Relaxed point defects in Bi2Ge3O9 (P63/m)

Each is one defect in a periodic cell, named by the atoms that it adds and removes. Nearby atoms may have rearranged, and its site needn't be the most stable one. Unless it was free, the lattice is the bulk crystal's, which may come from another functional.

Ta in place of one Ge atom (Bi12Ge17O54Ta, charge +1), loosely relaxed in r2SCAN:
84
Lattice="0 0 9.9035 10.5022 6.0635 0 0 12.1269 0" pbc="T T T"
Bi 10.501 10.085 0.241
Bi 3.515 10.045 0.328
Bi 7.065 16.187 0.319
O 2.637 3.803 0.697
O 6.116 6.437 0.993
O 1.799 8.022 1.006
O 8.591 8.189 1.01
O 2.785 12.925 1.018
O 9.601 15.617 1.045
O 5.924 9.419 1.076
O 9.861 12.537 1.081
O 5.137 14.473 1.112
O 7.496 13.764 2.24
O 5.321 11.75 2.29
Ge 3.07 4.161 2.359
O 8.125 10.89 2.446
Ge 5.739 13.468 2.418
O 0.255 1.842 2.529
O 8.758 5.682 2.525
Ge 5.265 6.464 2.529
Ge 2.178 7.246 2.541
Ge 9.023 7.436 2.519
Ge 6.437 10.35 2.472
O 1.058 11.23 2.468
Ge 8.776 12.56 2.455
Ge 9.98 16.489 2.512
O 3.931 7.616 2.591
Ta 1.869 12.975 2.6
O 4.694 4.765 2.704
O 1.917 5.483 2.787
O 2.728 2.706 3.329
O 6.282 6.569 3.946
O 1.629 8.209 3.898
O 8.601 8.282 3.989
O 5.962 9.632 4.004
O 9.612 12.588 3.997
O 9.548 15.663 3.997
O 2.832 12.395 4.124
O 5.469 14.039 4.065
Bi 7.037 4.09 4.675
Bi 3.479 10.059 4.685
Bi 10.367 10.127 4.65
Bi 6.905 8.137 5.305
Bi 3.763 13.937 5.329
Bi 10.458 14.145 5.268
O 0.983 2.586 5.828
O 5.242 3.931 5.912
O 0.784 5.573 5.915
O 7.703 5.627 6.022
O 4.46 8.677 6.018
O 1.782 9.924 6.017
O 8.729 9.988 5.994
O 4.312 11.669 5.995
O 7.97 14.785 6.01
Ge 0.551 1.783 7.33
Ge 4.807 4.749 7.399
Ge 1.686 5.568 7.414
Ge 8.729 5.64 7.444
O 5.145 6.481 7.438
O 2.284 7.261 7.444
O 9.366 7.309 7.374
O 1.692 12.52 7.362
O 8.625 12.54 7.414
O 10.028 16.568 7.441
O 3.042 4.423 7.485
Ge 3.952 7.821 7.457
O 6.519 10.466 7.492
Ge 1.293 10.792 7.46
Ge 8.279 10.812 7.475
Ge 5.219 11.652 7.503
O 5.803 13.36 7.452
Ge 7.496 13.929 7.458
O 1.019 2.639 8.792
O 5.353 3.902 8.84
O 0.66 5.589 8.832
O 7.811 5.645 8.941
O 4.421 8.617 8.947
O 1.754 9.984 8.949
O 8.736 9.972 8.932
O 4.255 11.631 8.955
O 7.983 14.694 8.954
Bi 3.599 2.23 9.464
Bi 6.904 8.015 9.614
Bi 0.039 8.062 9.65

Ta in place of one Ge atom (Bi12Ge17O54Ta, charge -1), loosely relaxed in r2SCAN:
84
Lattice="0 0 9.9035 10.5022 6.0635 0 0 12.1269 0" pbc="T T T"
Bi 0.007 4.008 0.321
Bi 3.49 10.069 0.291
Bi 7.035 16.153 0.339
O 2.746 3.821 0.715
O 6.149 6.437 0.995
O 1.729 8.14 0.994
O 5.999 9.481 1.022
O 9.711 12.561 1.01
O 2.665 12.817 0.972
O 5.232 14.25 0.997
O 9.505 15.507 1.017
O 8.761 8.129 1.059
O 1.287 2.741 2.473
Ge 2.82 4.154 2.484
O 4.562 4.734 2.504
O 8.599 5.511 2.461
O 1.704 5.588 2.493
Ge 5.216 6.378 2.488
Ge 9.382 7.202 2.481
Ge 2.161 7.299 2.478
O 3.926 7.603 2.52
Ge 6.461 10.323 2.484
O 8.136 10.887 2.465
O 1 11.062 2.468
O 5.301 11.703 2.476
Ge 8.763 12.563 2.481
Ta 1.589 12.974 2.482
Ge 5.671 13.44 2.484
O 7.442 13.743 2.491
Ge 9.892 16.394 2.484
O 8.764 8.118 3.909
O 1.667 8.188 3.912
O 6.181 6.442 3.96
O 6.013 9.507 3.966
O 9.685 12.562 3.969
O 2.622 12.822 4.019
O 5.211 14.245 3.967
O 9.496 15.559 3.978
O 2.724 3.811 4.253
Bi 0.041 4.051 4.649
Bi 7.007 16.152 4.629
Bi 3.527 10.027 4.671
Bi 7.07 8.01 5.182
Bi 10.476 14.114 5.256
Bi 3.537 2.192 5.359
O 0.788 5.629 5.948
O 4.442 8.566 5.919
O 0.998 2.636 6.007
O 5.29 3.916 5.975
O 7.74 5.56 5.973
O 1.804 9.898 5.994
O 8.797 9.953 5.969
O 4.258 11.58 5.965
O 7.949 14.692 5.96
Ge 0.498 1.751 7.433
Ge 4.825 4.747 7.442
Ge 1.709 5.579 7.435
Ge 8.714 5.565 7.427
O 9.323 7.252 7.393
Ge 3.999 7.82 7.438
O 6.522 10.453 7.431
Ge 1.293 10.767 7.424
Ge 8.29 10.753 7.441
Ge 5.197 11.623 7.439
O 1.637 12.497 7.373
O 8.631 12.493 7.444
O 5.806 13.313 7.44
Ge 7.487 13.876 7.438
O 10.03 16.512 7.373
O 3.054 4.416 7.46
O 5.176 6.472 7.494
O 2.328 7.259 7.504
O 0.964 2.532 8.931
O 5.342 3.881 8.868
O 0.696 5.557 8.856
O 7.822 5.568 8.934
O 4.446 8.7 8.876
O 8.756 9.93 8.917
O 1.719 9.994 8.938
O 4.237 11.622 8.904
O 7.976 14.701 8.903
Bi 3.555 2.191 9.52
Bi 10.49 14.1 9.609
Bi 7.06 8.013 9.691

Ta in place of one Ge atom (Bi12Ge17O54Ta, atomic moments summing to 0.7 μB), loosely relaxed in r2SCAN:
84
Lattice="0 0 9.9035 10.5022 6.0635 0 0 12.1269 0" pbc="T T T"
Bi 0.024 4.021 0.249
Bi 3.508 10.063 0.343
Bi 7.065 16.186 0.331
O 2.635 3.836 0.661
O 6.086 6.438 0.979
O 1.822 8.033 0.987
O 8.554 8.192 1.027
O 2.783 12.899 1.002
O 5.905 9.43 1.075
O 9.885 12.538 1.093
O 5.143 14.481 1.128
O 9.609 15.61 1.061
O 7.513 13.774 2.243
Ge 3.048 4.166 2.337
O 5.331 11.77 2.295
O 8.127 10.889 2.431
Ge 5.751 13.491 2.446
O 0.245 1.815 2.506
O 8.725 5.67 2.515
Ge 5.252 6.461 2.527
Ge 2.172 7.257 2.532
Ge 9.014 7.425 2.521
Ge 6.434 10.362 2.468
O 1.052 11.229 2.51
Ge 8.786 12.56 2.458
Ge 9.977 16.496 2.526
O 3.928 7.623 2.617
Ta 1.897 12.986 2.602
O 4.68 4.763 2.704
O 1.899 5.495 2.782
O 2.691 2.713 3.298
O 6.291 6.578 3.929
O 1.603 8.234 3.873
O 8.605 8.281 3.993
O 5.966 9.643 4.001
O 9.601 12.577 4.013
O 9.528 15.67 4.01
O 2.861 12.407 4.125
O 5.503 14.041 4.103
Bi 10.37 10.128 4.645
Bi 7.04 4.075 4.673
Bi 3.474 10.079 4.659
Bi 6.896 8.142 5.302
Bi 10.457 14.154 5.272
Bi 3.764 13.955 5.398
O 0.972 2.593 5.835
O 5.255 3.945 5.92
O 0.787 5.571 5.914
O 7.698 5.63 6.024
O 4.457 8.659 5.995
O 1.774 9.91 6.014
O 8.729 9.996 5.99
O 4.319 11.667 5.993
O 7.997 14.788 6.018
Ge 0.555 1.779 7.332
Ge 4.815 4.751 7.409
Ge 1.691 5.572 7.411
Ge 8.722 5.647 7.446
O 2.284 7.267 7.443
O 9.365 7.313 7.376
Ge 3.957 7.828 7.45
O 1.683 12.508 7.353
O 8.654 12.536 7.421
O 10.014 16.565 7.435
O 3.047 4.43 7.481
O 5.151 6.485 7.459
O 6.522 10.469 7.501
Ge 1.284 10.78 7.455
Ge 8.284 10.81 7.478
Ge 5.221 11.666 7.504
O 5.833 13.367 7.462
Ge 7.525 13.93 7.469
O 1.024 2.626 8.798
O 5.367 3.9 8.842
O 0.666 5.586 8.829
O 7.81 5.655 8.948
O 4.414 8.634 8.939
O 8.753 9.971 8.933
O 1.735 9.985 8.955
O 4.258 11.641 8.959
O 8.008 14.703 8.965
Bi 3.601 2.215 9.441
Bi 6.886 8.021 9.611
Bi 0.046 8.077 9.65

Ta in place of one Ge atom (Bi12Ge17O54Ta, charge +1), loosely relaxed in HSE06:
84
Lattice="0 0 9.9035 10.5022 6.0635 0 0 12.1269 0" pbc="T T T"
Bi 0.001 4.027 0.211
Bi 3.513 10.054 0.295
Bi 7.061 16.188 0.289
O 2.648 3.783 0.711
O 6.109 6.439 1.001
O 1.796 8.007 1.018
O 8.581 8.181 1.018
O 2.771 12.925 1.037
O 5.925 9.426 1.079
O 9.847 12.542 1.085
O 5.141 14.452 1.109
O 9.62 15.616 1.061
O 5.326 11.755 2.291
O 7.496 13.752 2.252
Ge 3.062 4.159 2.365
O 8.109 10.894 2.447
Ge 5.748 13.463 2.415
O 0.264 1.823 2.519
O 8.779 5.691 2.517
Ge 5.261 6.446 2.531
Ge 2.189 7.239 2.544
Ge 9.031 7.438 2.515
Ge 6.43 10.356 2.47
O 1.064 11.244 2.48
Ge 8.77 12.55 2.456
Ge 9.99 16.5 2.515
O 3.934 7.593 2.599
Ta 1.868 12.975 2.603
O 4.683 4.757 2.698
O 1.921 5.482 2.776
O 2.71 2.708 3.329
O 6.279 6.567 3.938
O 1.627 8.193 3.892
O 8.602 8.271 3.98
O 5.968 9.63 3.995
O 9.602 12.596 3.992
O 5.45 14.036 4.05
O 9.563 15.671 3.992
O 2.822 12.408 4.115
Bi 7.043 4.09 4.707
Bi 3.478 10.076 4.711
Bi 10.373 10.121 4.683
Bi 10.458 14.145 5.237
Bi 6.902 8.137 5.272
Bi 3.759 13.934 5.306
O 0.971 2.587 5.844
O 5.246 3.937 5.915
O 0.791 5.567 5.918
O 7.719 5.621 6.028
O 4.455 8.682 6.021
O 1.787 9.943 6.024
O 8.736 9.993 6.002
O 4.31 11.683 6
O 7.964 14.779 6.016
Ge 0.552 1.778 7.34
Ge 4.797 4.748 7.395
Ge 1.695 5.579 7.408
Ge 8.734 5.649 7.448
O 5.135 6.473 7.433
O 2.299 7.26 7.432
O 9.375 7.306 7.39
O 1.68 12.518 7.376
O 8.619 12.533 7.421
O 10.027 16.582 7.438
O 3.04 4.431 7.469
Ge 3.961 7.817 7.451
O 6.517 10.484 7.479
Ge 1.284 10.797 7.462
Ge 8.271 10.811 7.472
Ge 5.224 11.665 7.498
O 5.817 13.359 7.451
Ge 7.504 13.921 7.459
O 1.008 2.63 8.799
O 5.346 3.908 8.833
O 0.678 5.585 8.825
O 7.811 5.636 8.934
O 4.415 8.623 8.933
O 1.755 9.997 8.945
O 8.742 9.982 8.923
O 4.261 11.631 8.943
O 7.975 14.7 8.946
Bi 3.601 2.228 9.49
Bi 6.893 8.017 9.646
Bi 0.043 8.06 9.684

Ta in place of one Ge atom (Bi12Ge17O54Ta, atomic moments summing to 0.7 μB), relaxed in HSE06:
84
Lattice="0 0 9.9035 10.5022 6.0635 0 0 12.1269 0" pbc="T T T"
Bi 0.094 4.011 0.208
Bi 3.47 10.078 0.294
Bi 7.071 16.189 0.313
O 2.736 3.887 0.497
O 1.858 8.019 0.917
O 6.032 6.442 0.961
O 5.879 9.479 1.049
O 2.765 12.848 1.026
O 8.459 8.179 1.107
O 9.875 12.575 1.091
O 9.68 15.608 1.092
O 5.127 14.443 1.154
Ge 3.033 4.207 2.188
O 7.492 13.759 2.262
O 8.112 10.897 2.387
O 5.334 11.784 2.385
Ge 8.77 12.555 2.441
O 0.21 1.717 2.483
O 8.754 5.629 2.508
Ge 5.232 6.451 2.52
Ge 2.176 7.266 2.468
Ge 8.991 7.38 2.548
Ge 6.429 10.374 2.452
Ge 5.736 13.504 2.506
O 1.881 5.516 2.619
O 3.918 7.611 2.622
O 1.098 11.221 2.593
Ta 1.906 13.01 2.634
Ge 10.032 16.492 2.558
O 4.626 4.776 2.687
O 2.513 2.769 3.029
O 1.521 8.204 3.774
O 6.307 6.572 3.882
O 8.636 8.21 4.045
O 6.001 9.604 3.964
O 9.557 12.563 4.004
O 9.533 15.655 4.02
O 5.484 14.143 4.113
O 2.872 12.566 4.166
Bi 10.355 10.097 4.677
Bi 3.525 10.171 4.711
Bi 7.077 16.142 4.704
Bi 10.465 14.109 5.215
Bi 6.881 8.113 5.268
Bi 3.695 2.162 5.403
O 0.943 2.622 5.901
O 0.823 5.563 5.867
O 4.428 8.572 5.904
O 5.318 3.963 5.978
O 7.707 5.595 6.029
O 1.808 9.912 6.007
O 8.72 10.021 6.002
O 4.402 11.535 6.044
O 7.981 14.714 6.032
Ge 0.535 1.75 7.361
O 3.075 4.437 7.397
Ge 4.833 4.768 7.448
Ge 1.715 5.569 7.367
Ge 8.719 5.63 7.446
O 2.301 7.253 7.425
O 9.354 7.289 7.398
Ge 3.958 7.835 7.409
Ge 1.265 10.769 7.426
O 1.64 12.484 7.355
O 10.007 16.553 7.401
O 5.143 6.495 7.516
Ge 8.309 10.79 7.516
Ge 5.252 11.638 7.543
O 8.692 12.511 7.488
Ge 7.561 13.888 7.51
O 6.563 10.459 7.608
O 5.908 13.299 7.628
O 1.028 2.553 8.833
O 0.697 5.546 8.781
O 5.378 3.891 8.857
O 7.819 5.624 8.948
O 4.395 8.715 8.853
O 8.832 9.923 8.928
O 1.714 10.002 8.933
O 4.248 11.651 8.969
O 8.037 14.734 8.962
Bi 3.642 2.128 9.474
Bi 6.857 8.037 9.65
Bi 0.047 8.091 9.665

Ta in place of one Ge atom (Bi12Ge17O54Ta, charge -1), loosely relaxed in HSE06:
84
Lattice="0 0 9.9035 10.5022 6.0635 0 0 12.1269 0" pbc="T T T"
Bi 0.007 4.008 0.29
Bi 3.492 10.074 0.26
Bi 7.032 16.152 0.311
O 2.763 3.804 0.724
O 6.15 6.446 1.005
O 1.724 8.133 1.005
O 6.007 9.483 1.028
O 9.707 12.566 1.019
O 2.643 12.817 0.986
O 5.231 14.24 1.005
O 9.517 15.515 1.028
O 8.755 8.117 1.065
O 1.306 2.736 2.472
Ge 2.81 4.15 2.482
O 4.545 4.74 2.497
O 8.619 5.528 2.466
O 1.719 5.591 2.489
Ge 5.21 6.367 2.486
Ge 9.396 7.207 2.48
Ge 2.172 7.294 2.477
O 3.928 7.59 2.507
Ge 6.457 10.328 2.484
O 8.125 10.889 2.471
O 0.993 11.077 2.476
O 5.312 11.708 2.478
Ge 8.76 12.552 2.483
Ta 1.569 12.98 2.485
Ge 5.682 13.437 2.483
O 7.445 13.726 2.486
Ge 9.897 16.409 2.486
O 6.176 6.448 3.949
O 8.756 8.103 3.902
O 1.671 8.175 3.905
O 6.016 9.504 3.955
O 9.685 12.567 3.961
O 2.595 12.827 4.014
O 5.212 14.235 3.958
O 9.509 15.559 3.969
O 2.74 3.796 4.24
Bi 0.039 4.044 4.682
Bi 3.514 10.04 4.702
Bi 7.013 16.153 4.657
Bi 7.061 8.008 5.15
Bi 10.482 14.115 5.224
Bi 3.541 2.188 5.326
O 4.427 8.576 5.923
O 0.99 2.628 6.015
O 5.295 3.921 5.981
O 0.79 5.618 5.955
O 7.749 5.555 5.982
O 1.797 9.916 6
O 8.801 9.964 5.975
O 4.263 11.578 5.972
O 7.941 14.695 5.97
Ge 0.504 1.745 7.438
O 3.052 4.43 7.45
Ge 4.815 4.747 7.438
Ge 1.712 5.588 7.433
Ge 8.718 5.576 7.431
O 9.336 7.248 7.405
Ge 4.001 7.818 7.432
O 6.522 10.465 7.431
Ge 1.282 10.768 7.431
Ge 8.283 10.753 7.439
Ge 5.202 11.629 7.438
O 1.63 12.49 7.392
O 8.619 12.487 7.44
O 5.817 13.307 7.434
Ge 7.491 13.869 7.437
O 10.026 16.524 7.393
O 5.163 6.466 7.476
O 2.336 7.256 7.488
O 0.957 2.536 8.926
O 5.338 3.891 8.861
O 0.709 5.553 8.851
O 7.818 5.561 8.925
O 4.437 8.695 8.867
O 8.763 9.943 8.909
O 1.729 9.996 8.931
O 4.251 11.618 8.899
O 7.962 14.699 8.898
Bi 3.553 2.181 9.554
Bi 10.491 14.105 9.645
Bi 7.055 8.012 9.72
